Relaxed point defects in SrBaTi2O6 (R3m)

Each is one defect in a periodic cell, named by the atoms that it adds and removes. Nearby atoms may have rearranged, and its site needn't be the most stable one. Unless it was free, the lattice is the bulk crystal's, which may come from another functional.

Ti in place of one Ba atom (Ba5O36Sr6Ti13, charge +1, atomic moments summing to 0.9 μB), loosely relaxed in r2SCAN:
60
Lattice="5.6037 -6.4706 -4.5926 -2.8019 8.0883 -4.5926 5.6037 6.4706 4.5926" pbc="T T T"
Ti 2.882 1.721 -9.083
O 2.811 3.215 -8.038
Ti 2.709 4.914 -6.811
O 4.302 3.985 -5.871
O 4.192 -0.816 -5.717
O 5.609 1.577 -5.727
Sr 2.829 1.68 -5.677
O 1.451 4.011 -5.718
O 2.833 6.43 -5.731
Sr 0.007 6.56 -5.64
Sr 5.601 6.655 -5.571
Ti 2.816 -1.506 -4.59
Ti 2.74 8.183 -4.477
Ti 0.009 3.241 -4.439
Ti 5.603 3.233 -4.438
O 4.199 2.434 -3.454
O 7.019 2.442 -3.472
O 0.001 4.843 -3.46
O 5.601 4.851 -3.472
O 7.106 -2.587 -3.401
O 4.246 -2.437 -3.434
O 2.801 -0.034 -3.431
Ba 5.61 0.016 -3.394
O 1.387 2.426 -3.407
Ba 2.807 4.873 -3.396
Ba 8.405 4.876 -3.397
O -1.407 7.259 -3.425
O 1.407 7.25 -3.422
O 4.193 7.291 -3.394
O 6.994 7.294 -3.387
O 2.778 9.689 -3.439
Ba 5.601 9.742 -3.387
Ti 0.004 10.587 -2.79
Ti -0.011 6.614 -2.283
Ti 5.632 6.567 -2.251
Ti 8.42 1.655 -2.169
Ti 2.899 11.397 -2.211
Ti 2.801 1.641 -2.118
O 1.295 10.463 -1.274
O 4.21 0.776 -1.153
O 1.398 0.769 -1.138
O 7.003 0.83 -1.124
O 9.798 0.827 -1.116
O 2.806 3.189 -1.128
O 8.385 3.227 -1.129
Sr 0.025 3.281 -1.069
O 1.396 5.612 -1.1
O 4.217 5.602 -1.088
O 6.999 5.659 -1.12
O 5.581 8.069 -1.118
Sr 2.782 8.172 -1.117
O 4.15 10.494 -1.126
O 2.753 12.913 -1.127
Sr 5.583 3.256 -1.032
Ti 2.801 4.969 -0.013
O 4.098 3.889 1.194
O 6.954 4.036 1.171
O 2.8 6.43 1.178
Ba 5.603 6.49 1.2
O 4.204 8.905 1.183

Ti in place of one Sr atom (Ba6O36Sr5Ti13, charge +2), loosely relaxed in r2SCAN:
60
Lattice="5.6037 -6.4706 -4.5926 -2.8019 8.0883 -4.5926 5.6037 6.4706 4.5926" pbc="T T T"
Ti 2.785 1.607 -9.016
Ti 2.81 4.821 -6.769
O 1.288 4.222 -5.785
O 3.923 -0.446 -5.689
O 5.135 1.688 -5.671
O 4.145 4.157 -5.685
Sr 0.02 6.461 -5.699
Sr 5.614 6.468 -5.676
Ti 3.348 1.327 -4.837
Ti 5.715 3.283 -4.538
Ti 2.854 8.085 -4.495
O 1.73 2.255 -3.99
O 4.238 -2.384 -3.578
O -1.362 7.246 -3.639
O 5.6 -4.846 -3.458
O 2.903 0.067 -3.475
O 4.203 2.308 -3.452
O 7.04 2.395 -3.545
O 6.973 7.232 -3.474
O 4.185 7.256 -3.512
O 7.042 -2.415 -3.417
O 5.582 4.782 -3.395
Ba 2.791 4.855 -3.429
Ba 8.444 4.867 -3.409
Ba -0.039 9.702 -3.352
O 2.824 9.701 -3.432
Ba 5.627 9.686 -3.413
Ba 5.718 -0.055 -3.322
O 0.015 4.819 -3.285
O 1.38 7.326 -3.312
Ti 0.03 6.432 -2.293
Ti 8.474 1.568 -2.232
Ti 5.639 6.444 -2.205
Ti 2.842 11.346 -2.24
Ti 2.784 1.617 -2.068
O 1.326 0.877 -1.222
O 2.668 3.275 -1.22
O 8.427 3.297 -1.187
O 4.12 5.686 -1.165
O 5.435 8.1 -1.206
O 1.362 10.471 -1.156
O 5.509 -1.556 -1.139
O 9.77 0.835 -1.131
O 4.131 0.869 -1.082
O 7.005 0.88 -1.149
Sr 5.639 3.227 -1.079
O 6.874 5.63 -1.107
O 1.268 5.777 -1.065
Sr 2.857 8.053 -1.115
O 4.186 10.529 -1.101
Sr 0.001 3.207 -1.033
Ti 5.625 9.621 -0.065
Ti 8.429 4.758 0.022
Ti 2.839 4.853 0.086
O 4.22 4.007 1.054
O 7.056 4.066 1.196
O 2.852 6.467 1.182
Ba 5.626 6.465 1.174
O 4.357 8.897 1.188
O 5.509 4.813 3.392

Ti in place of one Sr atom (Ba6O36Sr5Ti13, charge +1, atomic moments summing to 0.9 μB), loosely relaxed in r2SCAN:
60
Lattice="5.6037 -6.4706 -4.5926 -2.8019 8.0883 -4.5926 5.6037 6.4706 4.5926" pbc="T T T"
Ti 2.827 1.588 -9.079
Ti 2.885 4.792 -6.849
O 4.03 -0.587 -5.725
O 5.36 1.617 -5.712
O 1.302 4.135 -5.723
O 4.167 4.09 -5.726
Sr 0.046 6.455 -5.695
O 2.743 6.496 -5.701
Sr 5.649 6.486 -5.722
Ti 3.532 1.224 -5.083
Ti 0.113 3.203 -4.601
Ti 2.899 8.084 -4.566
Ti 5.688 3.301 -4.516
O 2.791 0.126 -3.584
O 4.105 2.365 -3.554
O -1.392 7.277 -3.558
O 5.587 -4.807 -3.498
O 4.178 -2.366 -3.487
O 6.954 7.247 -3.471
O 6.988 -2.441 -3.398
O 6.952 2.421 -3.443
O 1.341 2.468 -3.429
Ba 2.82 4.843 -3.433
O 5.555 4.816 -3.42
O -0.045 4.86 -3.378
Ba 8.431 4.869 -3.4
O 4.173 7.287 -3.442
Ba 0.006 9.694 -3.386
Ba 5.645 9.689 -3.41
Ba 5.683 -0.046 -3.344
O 1.378 7.294 -3.344
Ti 8.506 1.617 -2.29
Ti 0.088 6.422 -2.315
Ti 2.785 1.619 -2.156
Ti 5.689 6.509 -2.224
Ti 2.851 11.316 -2.235
O 1.379 0.818 -1.175
O 2.778 3.237 -1.157
O 4.144 0.821 -1.148
O 6.966 0.835 -1.101
O 9.769 0.838 -1.148
Sr 0.051 3.21 -1.109
Sr 5.64 3.224 -1.091
O 8.399 3.281 -1.135
O 6.873 5.598 -1.143
O 1.304 5.661 -1.102
O 4.115 5.692 -1.128
Sr 2.869 8.097 -1.132
O 5.494 8.094 -1.138
O 1.362 10.493 -1.124
O 4.152 10.542 -1.127
Ti 8.409 4.768 0.05
Ti 2.877 4.871 0.042
O 4.189 4.048 1.119
O 5.595 1.649 1.167
O 7.026 4.084 1.202
O 2.793 6.464 1.187
Ba 5.634 6.482 1.174
O 4.15 8.889 1.166
O 5.517 4.855 3.44
